Relaxed surfaces of CaSbCuS3 (Pmn21)

Miller indices refer to the conventional cell with roughly a = 7.9 Å, b = 7.9 Å, c = 8.3 Å. A slab's termination, or an adsorbate's site, needn't be the most stable one. Unless it was free, the lattice is the bulk crystal's, which may come from another functional.

A (110) slab with CO added as an adsorbate (CCa8Cu8OS24Sb8), relaxed in r2SCAN+rVV10 with the first 24 atoms held:
50
Lattice="8.4287 0 0 0 11.0583 0 0 0 25.8612" pbc="T T F"
S 5.638 1.591 5.973
Sb 7.7 2.401 6.932
S 6.889 4.717 7.04
S 0.642 10.186 7.113
Sb 7.531 8.346 7.184
Cu 5.237 0.136 7.573
Ca 4.533 3.196 7.978
Cu 0.352 5.342 8.032
Ca 2.839 8.901 8.228
S 3.226 0.684 8.48
S 4.276 6.381 8.602
S 1.854 3.849 8.65
S 5.974 9.489 8.715
S 0.341 7.334 9.072
S 7.015 2.167 9.368
Ca 8.314 10.779 9.796
Ca 6.652 5.195 10.012
Sb 2.695 5.502 10.247
Cu 4.898 8.06 10.15
Cu 0.551 2.957 10.324
Sb 3.865 0.428 10.806
S 3.013 9.16 10.99
S 4.331 3.874 11.225
S 1.634 1.255 11.459
S 5.847 7.031 11.891
S 0.103 4.395 12.168
S 7.201 10.188 12.363
Sb 8.068 7.867 12.556
Cu 4.764 5.341 13.024
Sb 6.909 2.733 13.075
Cu 0.671 0.224 13.196
Ca 2.575 3.059 13.419
Ca 4.115 8.572 13.556
S 2.787 6.134 13.949
S 4.484 1 14.253
S 1.734 9.815 14.603
S 5.986 4.343 14.677
S 0.043 1.889 14.76
S 7.384 7.595 14.87
Ca 7.032 10.454 15.123
Ca 0.268 5.052 15.276
Cu 0.984 8.127 15.767
Cu 4.848 2.71 15.878
Sb 3.249 11.006 16.138
S 2.682 3.552 16.248
S 4.829 9.207 16.251
Sb 3.456 5.875 16.374
S 1.374 6.626 17.327
C 5.76 2.244 17.38
O 6.385 2.052 18.311

A (110) slab with CO added as an adsorbate (CCa8Cu8OS24Sb8), relaxed in HSE06+D4 with the first 24 atoms held:
50
Lattice="8.4287 0 0 0 11.0583 0 0 0 25.8612" pbc="T T F"
S 5.638 1.591 5.973
Sb 7.7 2.401 6.932
S 6.889 4.717 7.04
S 0.642 10.186 7.113
Sb 7.531 8.346 7.184
Cu 5.237 0.136 7.573
Ca 4.533 3.196 7.978
Cu 0.352 5.342 8.032
Ca 2.839 8.901 8.228
S 3.226 0.684 8.48
S 4.276 6.381 8.602
S 1.854 3.849 8.65
S 5.974 9.489 8.715
S 0.341 7.334 9.072
S 7.015 2.167 9.368
Ca 8.314 10.779 9.796
Ca 6.652 5.195 10.012
Sb 2.695 5.502 10.247
Cu 4.898 8.06 10.15
Cu 0.551 2.957 10.324
Sb 3.865 0.428 10.806
S 3.013 9.16 10.99
S 4.331 3.874 11.225
S 1.634 1.255 11.459
S 5.872 7.016 11.881
S 0.09 4.404 12.185
S 7.171 10.162 12.309
Sb 8.064 7.872 12.531
Cu 4.778 5.341 13.034
Sb 6.893 2.744 13.058
Cu 0.659 0.185 13.167
Ca 2.555 3.062 13.377
Ca 4.109 8.539 13.514
S 2.76 6.129 13.915
S 4.471 0.98 14.176
S 1.748 9.775 14.538
S 8.425 1.861 14.728
S 6.002 4.327 14.679
S 7.374 7.608 14.828
Ca 6.979 10.453 15.044
Ca 0.253 5.059 15.237
Cu 4.828 2.68 15.822
Cu 0.993 8.114 15.769
Sb 3.229 10.993 16.037
S 2.645 3.533 16.173
S 4.809 9.205 16.183
Sb 3.442 5.835 16.303
S 1.386 6.573 17.301
C 5.711 2.208 17.382
O 6.306 2.04 18.326
